Relaxed point defects in InGa3N4 (Pmn21)

Each is one defect in a periodic cell, named by the atoms that it adds and removes. Nearby atoms may have rearranged, and its site needn't be the most stable one. Unless it was free, the lattice is the bulk crystal's, which may come from another functional.

N in place of one In atom (Ga24In7N33, charge -5, atomic moments summing to 0.8 μB), loosely relaxed in r2SCAN:
64
Lattice="6.5456 5.6638 -5.3133 6.5456 -5.6638 -5.3133 -6.5456 5.6638 -5.3133" pbc="T T T"
N 4.813 3.711 -13.972
N 8.276 3.655 -13.982
In 6.564 4.666 -13.272
N 1.505 1.882 -11.398
N 5.019 1.925 -11.371
N 3.263 4.522 -11.401
N 1.544 7.581 -11.379
N 8.07 2.22 -11.296
N 6.506 4.831 -11.111
Ga 6.635 0.929 -10.772
In 9.689 0.849 -10.723
Ga 1.59 3.715 -10.678
In 3.276 0.918 -10.644
Ga 4.897 3.735 -10.639
Ga 8.187 3.905 -10.572
In 3.231 6.512 -10.638
Ga 1.627 9.366 -10.606
N 1.845 3.543 -8.858
N 8.316 -1.974 -8.753
N -0.059 6.936 -8.839
N -0.033 1.027 -8.687
N 6.563 1.175 -8.726
N -1.793 3.674 -8.722
N 4.768 3.736 -8.704
N 4.682 -2.049 -8.623
N 8.26 3.79 -8.638
N 3.276 0.846 -8.478
N 9.783 0.888 -8.523
N 3.275 6.521 -8.5
In 6.496 -0.936 -8.225
Ga 9.805 -1.012 -8.037
Ga -1.66 1.938 -8.036
Ga 1.596 1.917 -8.039
Ga 4.905 1.921 -8.03
Ga 8.184 1.935 -8.017
Ga -3.211 4.662 -7.996
In 6.479 4.738 -7.978
Ga -1.619 7.518 -8.016
Ga 3.223 -1.046 -7.935
Ga 3.042 4.635 -7.902
Ga 1.528 7.331 -7.889
N 1.402 5.502 -6.691
N -1.616 1.906 -6.064
N 5.052 1.901 -6.092
N 1.49 1.992 -6.079
N 4.969 -3.761 -6.008
N 3.288 -1.003 -5.989
N 6.542 -0.953 -5.978
N 3.504 4.428 -5.986
N -3.339 4.558 -6.035
N 6.595 4.732 -5.815
Ga 1.565 3.905 -5.493
In 3.265 1.035 -5.362
Ga 6.516 -4.699 -5.322
Ga 4.929 -1.899 -5.287
Ga 6.548 0.912 -5.347
Ga -0.043 1.065 -5.345
Ga -1.789 3.678 -5.296
Ga 5.038 3.671 -5.282
N -0.253 4.679 -5.234
N -0.027 1.109 -3.385
N 3.251 0.908 -3.191
Ga 1.63 1.915 -2.71
Ga -1.694 1.855 -2.633

Ga in place of one N atom (Ga25In8N31, charge +2), loosely relaxed in r2SCAN:
64
Lattice="6.5456 5.6638 -5.3133 6.5456 -5.6638 -5.3133 -6.5456 5.6638 -5.3133" pbc="T T T"
N 4.82 3.73 -13.986
N 8.29 3.715 -13.959
Ga 3.305 4.664 -13.292
In 6.559 4.704 -13.241
N 5.023 1.965 -11.367
N 3.317 4.615 -11.366
N 8.105 1.921 -11.343
N 1.532 7.591 -11.304
N 1.591 1.954 -11.154
N 6.514 4.591 -11.08
In 3.416 0.783 -10.803
Ga 1.629 3.921 -10.756
In 9.834 0.966 -10.613
Ga 6.545 1.105 -10.584
Ga 4.858 3.705 -10.595
Ga 8.206 3.7 -10.618
In 3.326 6.614 -10.629
Ga 1.637 9.383 -10.573
Ga 1.847 1.993 -8.823
N 1.779 3.884 -8.832
N 4.81 -1.969 -8.652
N 8.285 -1.962 -8.667
N -1.701 3.724 -8.668
N 8.301 3.697 -8.67
N 0.009 6.769 -8.681
N 3.34 0.862 -8.579
N 0.077 1.127 -8.554
N 6.552 1.149 -8.637
N 4.79 3.703 -8.645
N 3.31 6.6 -8.47
N 9.833 0.908 -8.44
Ga 3.273 -1.013 -7.953
In 6.521 -0.889 -8.018
Ga -1.676 1.926 -8.005
Ga 3.296 4.71 -7.975
Ga -1.618 7.582 -7.997
Ga 1.651 7.565 -7.974
Ga 4.886 1.897 -7.936
Ga 8.196 1.907 -7.935
In 6.554 4.617 -7.874
In 0.026 4.771 -7.947
Ga 0.688 2.189 -6.656
N 5.031 -3.697 -5.963
N 3.275 -1.114 -6.008
N -1.28 1.917 -5.993
N 4.89 1.916 -5.981
N -3.255 4.424 -6.035
N 3.289 4.609 -6.016
N 6.513 -0.87 -5.868
N 6.548 4.73 -5.728
N -0.059 4.888 -5.744
Ga 6.524 -4.698 -5.335
Ga 4.925 -1.869 -5.308
In 3.05 0.911 -5.293
Ga 6.494 1.002 -5.311
Ga 4.886 3.732 -5.286
Ga -1.598 3.75 -5.261
Ga 1.631 3.997 -5.28
Ga 0.08 0.649 -4.989
N 3.278 0.894 -3.071
N 0.008 1.033 -3.138
Ga 3.286 -1.035 -2.674
Ga -1.643 1.916 -2.592
Ga 1.667 1.901 -2.576

Ga in place of one N atom (Ga25In8N31, charge +4), loosely relaxed in r2SCAN:
64
Lattice="6.5456 5.6638 -5.3133 6.5456 -5.6638 -5.3133 -6.5456 5.6638 -5.3133" pbc="T T T"
N 8.296 3.724 -13.968
N 4.812 3.75 -13.972
In 6.566 4.713 -13.269
Ga 3.304 4.669 -13.235
N 5.092 1.956 -11.383
N 8.119 1.943 -11.344
N 3.295 4.595 -11.297
N 1.526 7.626 -11.336
N 1.605 1.94 -11.117
N 6.535 4.691 -11.094
In 3.484 0.77 -10.829
Ga 1.611 3.899 -10.673
Ga 6.6 1.035 -10.617
In 9.827 0.954 -10.608
Ga 4.881 3.701 -10.592
Ga 8.191 3.73 -10.612
In 3.248 6.621 -10.628
Ga 1.649 9.409 -10.582
Ga 1.884 1.881 -8.944
N 4.815 -1.975 -8.651
N 6.566 1.098 -8.678
N -1.732 3.729 -8.678
N 4.798 3.71 -8.654
N 8.277 3.702 -8.678
N 0.019 6.798 -8.694
N 8.284 -1.958 -8.586
N 3.395 0.839 -8.61
N 1.724 3.746 -8.646
N 0.084 1.172 -8.506
N 3.299 6.566 -8.467
N 9.817 0.893 -8.434
Ga 3.277 -1.01 -7.973
In 6.512 -0.903 -7.958
Ga -1.728 1.934 -8.031
Ga 4.924 1.898 -7.981
Ga 8.184 1.904 -7.965
In -0.034 4.818 -8.01
Ga -1.608 7.606 -8.012
Ga 1.66 7.578 -7.971
In 6.556 4.624 -7.856
Ga 3.286 4.673 -7.948
Ga 0.672 2.125 -6.758
N -3.239 4.431 -6.057
N 5.008 -3.677 -5.958
N 3.244 -1.053 -6.015
N -1.316 1.94 -6.028
N 4.969 1.965 -6.024
N 3.29 4.581 -5.992
N 6.519 -0.867 -5.806
N 0.028 4.726 -5.813
N 6.557 4.763 -5.712
Ga 6.499 -4.678 -5.352
Ga 4.901 -1.852 -5.306
In 3.228 0.961 -5.324
Ga 6.526 1.027 -5.319
Ga -1.603 3.742 -5.255
Ga 4.914 3.76 -5.275
Ga 1.701 3.974 -5.158
Ga -0.243 0.682 -4.955
N 0.006 1.055 -3.154
N 3.264 0.914 -3.124
Ga 3.257 -1.031 -2.694
Ga -1.672 1.921 -2.578
Ga 1.67 1.903 -2.56

Ga in place of one N atom (Ga25In8N31, charge -2), loosely relaxed in r2SCAN:
64
Lattice="6.5456 5.6638 -5.3133 6.5456 -5.6638 -5.3133 -6.5456 5.6638 -5.3133" pbc="T T T"
N 4.831 3.742 -13.984
N 8.255 3.743 -13.984
Ga 3.293 4.674 -13.264
In 6.543 4.753 -13.235
N 4.965 2.124 -11.353
N 8.121 2.124 -11.353
N 1.55 1.87 -11.308
N 3.241 4.598 -11.332
N 1.535 7.623 -11.329
N 6.543 4.808 -11.079
In 3.369 0.88 -10.659
In 9.717 0.881 -10.659
Ga 1.629 3.712 -10.715
Ga -0.002 0.98 -10.596
Ga 6.543 1.302 -10.565
Ga 4.876 3.86 -10.606
Ga 8.209 3.86 -10.605
In 3.202 6.565 -10.579
Ga 1.567 9.417 -10.605
N -1.785 3.663 -8.783
N 1.779 3.663 -8.785
N -0.003 6.825 -8.793
N 4.796 3.756 -8.672
N 8.291 3.757 -8.671
N 4.707 -2.033 -8.582
N 8.378 -2.032 -8.584
N -0.003 1.097 -8.65
N 6.542 1.235 -8.572
N 3.294 0.898 -8.488
N 9.791 0.898 -8.489
N 3.225 6.542 -8.422
In 6.543 -0.928 -8.218
In -0.003 4.729 -8.164
Ga -1.662 1.903 -7.983
Ga 1.656 1.904 -7.983
Ga -3.233 4.634 -7.954
Ga 3.229 4.635 -7.955
In 6.543 4.743 -7.967
Ga -1.606 7.587 -7.97
Ga 1.6 7.587 -7.97
Ga 3.246 -0.991 -7.949
Ga 4.875 1.949 -7.947
Ga 8.21 1.95 -7.947
N 4.99 -3.793 -5.995
N 3.298 -1.066 -6.017
N -1.619 1.83 -6.031
N 1.613 1.83 -6.03
N 5.004 1.96 -6.016
N -3.401 4.523 -6.023
N 3.394 4.523 -6.024
N 6.542 -0.937 -5.925
Ga -0.004 4.819 -5.754
N 6.542 4.764 -5.806
Ga 4.911 -1.951 -5.399
Ga 6.542 0.975 -5.411
In 3.337 0.9 -5.264
Ga -0.003 1.055 -5.311
Ga -1.821 3.632 -5.26
Ga 1.814 3.633 -5.263
Ga 4.972 3.754 -5.292
N -0.002 1.109 -3.351
N 3.316 0.878 -3.107
Ga -1.667 1.854 -2.609
Ga 1.662 1.855 -2.609

Ga in place of one N atom (Ga25In8N31, charge +3, atomic moments summing to 0.7 μB), loosely relaxed in r2SCAN:
64
Lattice="6.5456 5.6638 -5.3133 6.5456 -5.6638 -5.3133 -6.5456 5.6638 -5.3133" pbc="T T T"
N 4.818 3.74 -13.98
N 8.292 3.719 -13.963
Ga 3.306 4.668 -13.266
In 6.564 4.708 -13.252
N 5.059 1.964 -11.377
N 8.113 1.934 -11.343
N 3.307 4.607 -11.334
N 1.528 7.607 -11.318
N 1.6 1.946 -11.122
N 6.523 4.638 -11.085
In 3.459 0.769 -10.824
Ga 1.621 3.921 -10.714
In 9.828 0.957 -10.61
Ga 6.573 1.074 -10.598
Ga 4.866 3.704 -10.591
Ga 8.199 3.716 -10.614
In 3.287 6.618 -10.624
Ga 1.639 9.396 -10.577
Ga 1.87 1.934 -8.917
N 1.758 3.82 -8.753
N 4.812 -1.973 -8.65
N 6.561 1.126 -8.655
N -1.714 3.725 -8.671
N 8.29 3.699 -8.674
N 0.015 6.779 -8.686
N 8.283 -1.959 -8.626
N 3.371 0.85 -8.602
N 4.796 3.707 -8.648
N 0.087 1.152 -8.52
N 3.305 6.582 -8.464
N 9.827 0.902 -8.437
Ga 3.274 -1.01 -7.964
In 6.515 -0.893 -7.989
Ga -1.701 1.93 -8.013
Ga 4.905 1.898 -7.959
Ga 3.292 4.69 -7.96
In 0 4.79 -7.972
Ga -1.61 7.594 -8.006
Ga 1.655 7.57 -7.972
Ga 8.191 1.906 -7.947
In 6.556 4.622 -7.868
Ga 0.693 2.15 -6.715
N 5.018 -3.687 -5.959
N 3.259 -1.083 -6.011
N -1.302 1.922 -6.003
N 4.926 1.937 -6.002
N -3.248 4.422 -6.047
N 3.283 4.59 -6.003
N 6.514 -0.868 -5.84
N -0.024 4.821 -5.77
N 6.548 4.746 -5.722
Ga 6.507 -4.69 -5.342
Ga 4.913 -1.859 -5.305
In 3.132 0.939 -5.311
Ga 6.508 1.015 -5.314
Ga -1.602 3.743 -5.256
Ga 4.897 3.743 -5.283
Ga 1.656 3.98 -5.22
Ga -0.086 0.676 -4.979
N 3.27 0.904 -3.093
N 0.011 1.047 -3.145
Ga 3.273 -1.037 -2.684
Ga -1.657 1.919 -2.585
Ga 1.67 1.904 -2.564

Ga in place of one N atom (Ga25In8N31, charge +1, atomic moments summing to 0.7 μB), loosely relaxed in r2SCAN:
64
Lattice="6.5456 5.6638 -5.3133 6.5456 -5.6638 -5.3133 -6.5456 5.6638 -5.3133" pbc="T T T"
N 4.808 3.714 -13.991
N 8.292 3.71 -13.971
Ga 3.324 4.684 -13.259
In 6.553 4.731 -13.294
N 4.98 1.942 -11.36
N 8.102 1.917 -11.342
N 1.552 1.963 -11.319
N 3.319 4.615 -11.34
N 1.539 7.594 -11.317
N 6.506 4.564 -11.118
In 3.299 0.846 -10.748
Ga 1.636 3.839 -10.741
In 9.862 0.999 -10.596
Ga 6.523 1.105 -10.602
Ga 4.848 3.685 -10.601
Ga 8.209 3.702 -10.635
In 3.33 6.622 -10.648
Ga 1.645 9.391 -10.591
N -0.014 1.046 -8.789
N 1.782 3.833 -8.835
N 4.817 -1.957 -8.679
N -1.691 3.722 -8.662
N 4.789 3.701 -8.654
N 8.315 3.696 -8.689
N 0 6.771 -8.674
N 8.288 -1.892 -8.601
N 3.305 0.87 -8.568
N 6.547 1.153 -8.649
N 3.29 6.596 -8.491
N 9.857 0.925 -8.422
Ga 1.701 1.95 -8.431
Ga 3.274 -1.008 -7.972
In 6.506 -0.877 -7.977
Ga -1.577 1.906 -8.015
Ga 4.868 1.893 -7.951
Ga -3.249 4.633 -7.98
In 0.056 4.748 -7.963
Ga 3.28 4.7 -7.986
Ga -1.637 7.571 -7.988
Ga 1.642 7.565 -7.976
Ga 8.207 1.904 -7.949
In 6.56 4.596 -7.89
Ga 0.949 2.184 -6.279
N 5.022 -3.673 -6.015
N 3.282 -1.123 -6.022
N -1.233 1.934 -6.018
N 4.909 1.918 -5.994
N -3.249 4.462 -6.031
N 3.314 4.651 -6.015
N 6.526 -0.871 -5.838
N 6.556 4.708 -5.774
N -0.04 4.902 -5.774
Ga 6.532 -4.691 -5.412
Ga 4.937 -1.876 -5.301
In 3.108 0.886 -5.284
Ga 6.509 1.003 -5.302
Ga 4.894 3.74 -5.295
Ga -1.579 3.777 -5.289
Ga 1.667 4.093 -5.187
Ga -0.031 0.595 -4.989
N -0.031 1.011 -3.157
N 3.269 0.89 -3.105
Ga -1.667 1.924 -2.62
Ga 1.645 1.915 -2.648

Ga in place of one N atom (Ga25In8N31, charge -1, atomic moments summing to 0.8 μB), loosely relaxed in r2SCAN:
64
Lattice="6.5456 5.6638 -5.3133 6.5456 -5.6638 -5.3133 -6.5456 5.6638 -5.3133" pbc="T T T"
N 4.831 3.729 -13.981
N 8.254 3.729 -13.981
Ga 3.302 4.672 -13.263
In 6.543 4.756 -13.249
N 1.541 1.887 -11.321
N 4.981 2.065 -11.342
N 8.104 2.065 -11.343
N 3.264 4.59 -11.333
N 1.536 7.613 -11.323
N 6.542 4.804 -11.092
Ga 1.637 3.718 -10.713
In 3.325 0.892 -10.649
In 9.761 0.892 -10.649
Ga -0.003 0.985 -10.601
Ga 4.887 3.839 -10.61
Ga 8.198 3.839 -10.611
In 3.226 6.568 -10.59
Ga 1.555 9.41 -10.604
Ga 6.543 1.331 -10.49
N -1.801 3.664 -8.788
N 1.795 3.664 -8.789
N -0.003 6.805 -8.772
N -0.003 1.104 -8.652
N 4.806 3.74 -8.678
N 8.279 3.74 -8.678
N 4.716 -2.017 -8.594
N 8.369 -2.017 -8.595
N 6.543 1.207 -8.557
N 3.285 0.896 -8.479
N 9.8 0.896 -8.479
N 3.234 6.545 -8.432
In 6.543 -0.941 -8.165
In -0.003 4.702 -8.216
Ga -1.658 1.912 -7.983
Ga 1.652 1.912 -7.982
Ga -3.252 4.639 -7.969
Ga 3.246 4.639 -7.969
In 6.543 4.744 -7.966
Ga -1.61 7.574 -7.976
Ga 1.604 7.574 -7.976
Ga 3.237 -0.992 -7.949
Ga 4.866 1.943 -7.938
Ga 8.219 1.943 -7.938
N 4.999 -3.777 -6.007
N 3.276 -1.075 -6.019
N -1.597 1.888 -6.024
N 1.592 1.887 -6.023
N 5.004 1.949 -6.01
N -3.428 4.541 -6.034
N 3.422 4.54 -6.034
N 6.543 -0.935 -5.907
Ga -0.003 4.801 -5.788
N 6.543 4.767 -5.805
Ga 4.903 -1.946 -5.399
Ga 6.543 0.972 -5.395
In 3.314 0.904 -5.277
Ga -0.003 1.055 -5.307
Ga -1.885 3.675 -5.253
Ga 1.878 3.674 -5.254
Ga 4.985 3.746 -5.291
N -0.003 1.109 -3.354
N 3.307 0.882 -3.118
Ga -1.664 1.858 -2.62
Ga 1.658 1.858 -2.62

In in place of one N atom (Ga24In9N31, charge +2), loosely relaxed in r2SCAN:
64
Lattice="6.5456 5.6638 -5.3133 6.5456 -5.6638 -5.3133 -6.5456 5.6638 -5.3133" pbc="T T T"
N 4.812 3.729 -13.986
N 8.286 3.715 -13.956
Ga 3.309 4.681 -13.284
In 6.553 4.705 -13.252
N 5.015 1.981 -11.366
N 3.315 4.629 -11.362
N 8.097 1.933 -11.336
N 1.519 7.594 -11.306
N 1.59 1.947 -11.146
N 6.492 4.585 -11.084
In 3.452 0.742 -10.848
Ga 1.622 3.961 -10.778
In 9.841 1.012 -10.592
Ga 6.535 1.125 -10.578
Ga 4.834 3.704 -10.586
Ga 8.197 3.715 -10.622
In 3.297 6.628 -10.621
Ga 1.633 9.378 -10.568
Ga 1.833 1.975 -9.037
N 1.772 3.873 -8.843
N 4.806 -1.969 -8.654
N -1.69 3.715 -8.657
N 8.299 3.698 -8.677
N 0.007 6.768 -8.676
N 8.28 -1.937 -8.634
N 3.329 0.864 -8.609
N 0.074 1.109 -8.614
N 6.545 1.163 -8.632
N 4.78 3.708 -8.638
N 3.298 6.6 -8.463
N 9.844 0.923 -8.425
Ga 3.269 -1.007 -7.959
In 6.502 -0.874 -8.016
Ga -1.635 1.917 -7.972
Ga -3.257 4.599 -7.981
Ga 3.284 4.711 -7.962
Ga -1.609 7.59 -7.989
Ga 1.646 7.567 -7.964
Ga 4.867 1.899 -7.937
Ga 8.197 1.908 -7.933
In 6.554 4.605 -7.876
In 0.03 4.768 -7.929
In 1.011 2.097 -6.629
N 5.04 -3.688 -5.972
N 3.293 -1.15 -6.012
N -1.321 1.89 -5.968
N 4.895 1.921 -5.979
N -3.253 4.389 -6.036
N 3.314 4.673 -6
N 6.501 -0.856 -5.869
N 6.548 4.711 -5.739
N -0.084 4.918 -5.731
Ga 6.496 -4.728 -5.363
Ga 4.943 -1.883 -5.295
Ga 6.494 1.013 -5.306
Ga -1.583 3.727 -5.261
Ga 4.874 3.74 -5.286
In 3.141 0.84 -5.229
Ga 1.641 4.088 -5.244
Ga -0.076 0.631 -4.975
N -0.002 1.034 -3.133
N 3.282 0.884 -3.03
Ga -1.659 1.923 -2.588
Ga 1.663 1.91 -2.593

In in place of one N atom (Ga24In9N31, charge +4), loosely relaxed in r2SCAN:
64
Lattice="6.5456 5.6638 -5.3133 6.5456 -5.6638 -5.3133 -6.5456 5.6638 -5.3133" pbc="T T T"
N 8.294 3.719 -13.972
N 4.8 3.75 -13.972
In 6.563 4.714 -13.276
Ga 3.318 4.683 -13.196
N 5.097 1.962 -11.381
N 8.117 1.942 -11.339
N 3.29 4.59 -11.263
N 1.522 7.622 -11.339
N 1.594 1.928 -11.139
N 6.527 4.684 -11.101
In 3.503 0.754 -10.868
Ga 1.606 3.891 -10.675
Ga 6.597 1.044 -10.61
In 9.842 0.993 -10.597
Ga 4.882 3.701 -10.579
Ga 8.187 3.736 -10.62
In 3.241 6.628 -10.619
Ga 1.642 9.404 -10.588
Ga 1.85 1.814 -9.073
N 4.812 -1.975 -8.653
N 6.56 1.092 -8.672
N -1.729 3.713 -8.672
N 8.276 3.694 -8.687
N 0.017 6.817 -8.695
N 3.385 0.833 -8.636
N 0.056 1.125 -8.607
N 1.71 3.689 -8.599
N 4.789 3.706 -8.645
N 8.279 -1.932 -8.517
N 3.283 6.557 -8.46
N 9.825 0.896 -8.426
Ga 3.272 -1.01 -7.978
Ga -1.689 1.914 -8.005
Ga 4.906 1.893 -7.982
Ga 8.185 1.901 -7.964
In -0.054 4.843 -8.034
Ga -1.608 7.616 -8.007
Ga 1.661 7.581 -7.964
In 6.483 -0.896 -7.921
In 6.555 4.623 -7.88
Ga 3.28 4.67 -7.942
In 0.932 2.272 -6.74
N -3.241 4.417 -6.057
N 5.01 -3.67 -5.989
N 3.253 -1.065 -6.017
N -1.374 1.921 -6.011
N 4.965 1.958 -6.023
N 3.297 4.609 -5.978
N 6.517 -0.865 -5.773
N 0.044 4.714 -5.815
N 6.551 4.744 -5.742
Ga 6.466 -4.705 -5.368
Ga 4.9 -1.865 -5.298
In 3.25 0.936 -5.288
Ga 6.527 1.04 -5.319
Ga -1.606 3.725 -5.256
Ga 4.913 3.755 -5.277
Ga -0.256 0.695 -4.993
Ga 1.735 4.122 -5.039
N 0.003 1.052 -3.179
N 3.27 0.903 -3.097
Ga 3.257 -1.055 -2.69
Ga -1.677 1.913 -2.601
Ga 1.662 1.895 -2.573

In in place of one N atom (Ga24In9N31, charge -2), loosely relaxed in r2SCAN:
64
Lattice="6.5456 5.6638 -5.3133 6.5456 -5.6638 -5.3133 -6.5456 5.6638 -5.3133" pbc="T T T"
N 4.833 3.748 -13.981
N 8.252 3.748 -13.98
Ga 3.298 4.678 -13.259
In 6.542 4.756 -13.225
N 4.952 2.17 -11.35
N 8.134 2.17 -11.35
N 1.556 1.846 -11.305
N 3.234 4.607 -11.335
N 1.54 7.63 -11.332
N 6.543 4.82 -11.073
In 3.395 0.87 -10.657
In 9.691 0.87 -10.658
Ga 1.649 3.686 -10.738
Ga -0.003 0.973 -10.587
Ga 4.866 3.894 -10.598
Ga 8.22 3.894 -10.598
In 3.183 6.553 -10.565
Ga 1.55 9.418 -10.597
Ga 6.543 1.42 -10.53
N -1.81 3.641 -8.809
N 1.804 3.641 -8.81
N -0.003 6.858 -8.821
N 4.795 3.767 -8.668
N 8.291 3.767 -8.668
N 4.694 -2.048 -8.556
N 8.39 -2.049 -8.559
N -0.003 1.099 -8.641
N 3.299 0.896 -8.488
N 9.786 0.896 -8.489
N 6.543 1.257 -8.548
N 3.213 6.537 -8.411
In -0.003 4.725 -8.336
In 6.542 -0.931 -8.223
Ga -1.667 1.897 -7.981
Ga 1.661 1.898 -7.98
In 6.543 4.743 -7.962
Ga -1.599 7.594 -7.963
Ga 1.593 7.594 -7.963
Ga 3.241 -0.986 -7.945
Ga 4.865 1.96 -7.945
Ga 8.221 1.96 -7.944
Ga -3.227 4.63 -7.947
Ga 3.222 4.63 -7.948
N 4.984 -3.818 -5.991
N 3.305 -1.056 -6.021
N -1.635 1.801 -6.027
N 1.63 1.801 -6.025
N 5 1.965 -6.019
N -3.427 4.514 -6.021
N 3.421 4.514 -6.021
N 6.543 -0.946 -5.905
In -0.004 4.839 -5.842
N 6.543 4.765 -5.803
Ga 4.891 -1.978 -5.424
Ga 6.543 0.991 -5.437
In 3.357 0.89 -5.25
Ga -0.003 1.061 -5.304
Ga 4.99 3.754 -5.284
Ga -1.895 3.58 -5.23
Ga 1.889 3.581 -5.232
N -0.003 1.108 -3.346
N 3.327 0.873 -3.096
Ga -1.672 1.836 -2.598
Ga 1.665 1.837 -2.598

In in place of one N atom (Ga24In9N31, charge +3, atomic moments summing to 0.7 μB), loosely relaxed in r2SCAN:
64
Lattice="6.5456 5.6638 -5.3133 6.5456 -5.6638 -5.3133 -6.5456 5.6638 -5.3133" pbc="T T T"
N 4.807 3.739 -13.982
N 8.291 3.717 -13.963
In 6.557 4.707 -13.269
Ga 3.313 4.683 -13.248
N 5.054 1.975 -11.375
N 8.106 1.942 -11.337
N 3.302 4.614 -11.32
N 1.519 7.611 -11.322
N 1.595 1.94 -11.145
N 6.508 4.635 -11.095
In 3.478 0.748 -10.858
Ga 1.614 3.936 -10.726
In 9.836 0.995 -10.596
Ga 6.564 1.092 -10.592
Ga 4.853 3.702 -10.586
Ga 8.195 3.728 -10.621
In 3.264 6.63 -10.62
Ga 1.638 9.393 -10.576
Ga 1.85 1.908 -9.056
N 4.81 -1.971 -8.654
N 6.554 1.134 -8.651
N -1.705 3.716 -8.664
N 8.291 3.7 -8.682
N 1.751 3.794 -8.747
N 0.013 6.785 -8.684
N 8.28 -1.933 -8.589
N 3.359 0.85 -8.623
N 0.072 1.122 -8.601
N 4.788 3.711 -8.643
N 3.292 6.58 -8.461
N 9.835 0.912 -8.428
Ga 3.272 -1.008 -7.969
In 6.495 -0.882 -7.975
Ga -1.663 1.918 -7.992
Ga 4.889 1.898 -7.96
Ga 3.283 4.692 -7.955
In -0.004 4.797 -7.968
Ga -1.605 7.601 -7.998
Ga 1.652 7.573 -7.964
Ga 8.193 1.907 -7.949
In 6.559 4.611 -7.871
In 0.974 2.111 -6.66
N 5.024 -3.684 -5.974
N 3.277 -1.111 -6.015
N -1.348 1.903 -5.985
N 4.935 1.94 -6.002
N -3.248 4.403 -6.047
N 3.296 4.634 -5.992
N 6.508 -0.86 -5.83
N -0.038 4.847 -5.765
N 6.548 4.729 -5.735
Ga 6.488 -4.715 -5.365
Ga 4.925 -1.875 -5.297
In 3.21 0.884 -5.259
Ga 6.512 1.023 -5.311
Ga -1.595 3.729 -5.259
Ga 4.889 3.746 -5.284
Ga 1.667 4.089 -5.159
Ga -0.204 0.648 -4.963
N 3.278 0.895 -3.064
N 0.001 1.044 -3.146
Ga 3.277 -1.057 -2.678
Ga -1.671 1.923 -2.587
Ga 1.667 1.908 -2.583

In in place of one N atom (Ga24In9N31, charge +1, atomic moments summing to 0.7 μB), loosely relaxed in r2SCAN:
64
Lattice="6.5456 5.6638 -5.3133 6.5456 -5.6638 -5.3133 -6.5456 5.6638 -5.3133" pbc="T T T"
N 4.81 3.724 -13.988
N 8.28 3.718 -13.962
Ga 3.323 4.698 -13.266
In 6.552 4.739 -13.261
N 5.006 1.985 -11.363
N 3.321 4.629 -11.352
N 8.092 1.941 -11.335
N 1.527 7.593 -11.308
N 1.567 1.949 -11.18
N 6.49 4.589 -11.082
In 3.395 0.785 -10.838
Ga 1.63 3.919 -10.77
In 9.849 1.022 -10.592
Ga 6.524 1.124 -10.586
Ga 4.834 3.705 -10.587
Ga 8.199 3.723 -10.63
In 3.307 6.631 -10.631
Ga 1.633 9.384 -10.58
N 1.774 3.881 -8.868
N -0.044 1.043 -8.782
Ga 1.735 1.94 -8.831
N 4.811 -1.964 -8.67
N 3.345 0.85 -8.652
N -1.687 3.717 -8.662
N 8.31 3.696 -8.684
N 0.001 6.761 -8.668
N 8.282 -1.896 -8.57
N 6.543 1.168 -8.637
N 4.773 3.708 -8.641
N 3.284 6.6 -8.474
N 9.842 0.933 -8.425
Ga 3.271 -0.997 -7.978
In 6.49 -0.865 -7.995
Ga -1.599 1.905 -7.99
Ga 4.851 1.894 -7.953
Ga -3.25 4.592 -7.962
Ga 3.27 4.707 -7.964
Ga -1.611 7.592 -7.978
Ga 1.639 7.571 -7.966
Ga 8.199 1.905 -7.937
In 6.555 4.596 -7.901
In 0.053 4.74 -7.925
In 1.196 2.1 -6.449
N 5.028 -3.684 -6.015
N 3.303 -1.158 -6.023
N -1.318 1.898 -5.987
N 4.91 1.917 -5.988
N -3.25 4.41 -6.028
N 3.316 4.685 -5.991
N 6.508 -0.858 -5.854
N 6.55 4.689 -5.784
N -0.076 4.932 -5.737
Ga 6.486 -4.741 -5.414
Ga 4.954 -1.899 -5.301
Ga 6.508 1.01 -5.298
Ga -1.571 3.74 -5.277
Ga 4.878 3.743 -5.292
In 3.2 0.813 -5.195
Ga 1.64 4.096 -5.179
Ga -0.093 0.636 -4.981
N -0.02 1.027 -3.14
N 3.282 0.88 -3.017
Ga -1.675 1.928 -2.612
Ga 1.647 1.92 -2.602

In in place of one N atom (Ga24In9N31, charge -1, atomic moments summing to 0.8 μB), relaxed in r2SCAN:
64
Lattice="6.5456 5.6638 -5.3133 6.5456 -5.6638 -5.3133 -6.5456 5.6638 -5.3133" pbc="T T T"
N 4.833 3.733 -13.978
N 8.253 3.733 -13.978
Ga 3.31 4.677 -13.258
In 6.543 4.757 -13.241
N 1.546 1.863 -11.316
N 4.968 2.105 -11.343
N 8.117 2.103 -11.343
N 3.261 4.6 -11.335
N 1.541 7.619 -11.331
N 6.543 4.812 -11.086
Ga 1.658 3.694 -10.738
In 3.345 0.879 -10.647
In 9.74 0.879 -10.647
Ga -0.003 0.98 -10.588
Ga 4.878 3.869 -10.602
Ga 8.207 3.868 -10.602
In 3.209 6.561 -10.579
Ga 1.539 9.409 -10.596
Ga 6.542 1.454 -10.464
N -1.821 3.644 -8.813
N 1.815 3.644 -8.814
N -0.003 6.844 -8.811
N 4.806 3.748 -8.674
N 8.28 3.749 -8.674
N 4.701 -2.036 -8.56
N 8.385 -2.036 -8.562
N -0.003 1.105 -8.64
N 3.286 0.895 -8.479
N 9.799 0.895 -8.479
N 6.543 1.22 -8.546
In -0.003 4.711 -8.375
N 3.223 6.538 -8.422
In 6.543 -0.95 -8.178
Ga -1.66 1.91 -7.979
Ga 1.654 1.91 -7.978
Ga -3.242 4.633 -7.96
Ga 3.237 4.632 -7.961
In 6.543 4.743 -7.957
Ga -1.604 7.579 -7.975
Ga 1.598 7.578 -7.975
Ga 3.23 -0.987 -7.944
Ga 4.856 1.949 -7.939
Ga 8.229 1.95 -7.939
N 4.993 -3.801 -6.002
N 3.279 -1.065 -6.022
N -1.609 1.87 -6.017
N 1.605 1.868 -6.016
N 4.999 1.955 -6.018
N -3.453 4.53 -6.031
N 3.447 4.53 -6.031
N 6.542 -0.944 -5.892
In -0.003 4.827 -5.867
N 6.543 4.769 -5.799
Ga 4.882 -1.97 -5.424
Ga 6.543 0.989 -5.429
In 3.331 0.896 -5.264
Ga -0.002 1.058 -5.3
Ga 5.001 3.745 -5.283
Ga -1.952 3.631 -5.211
Ga 1.945 3.631 -5.213
N -0.003 1.106 -3.349
N 3.317 0.875 -3.108
Ga -1.668 1.838 -2.608
Ga 1.662 1.838 -2.608
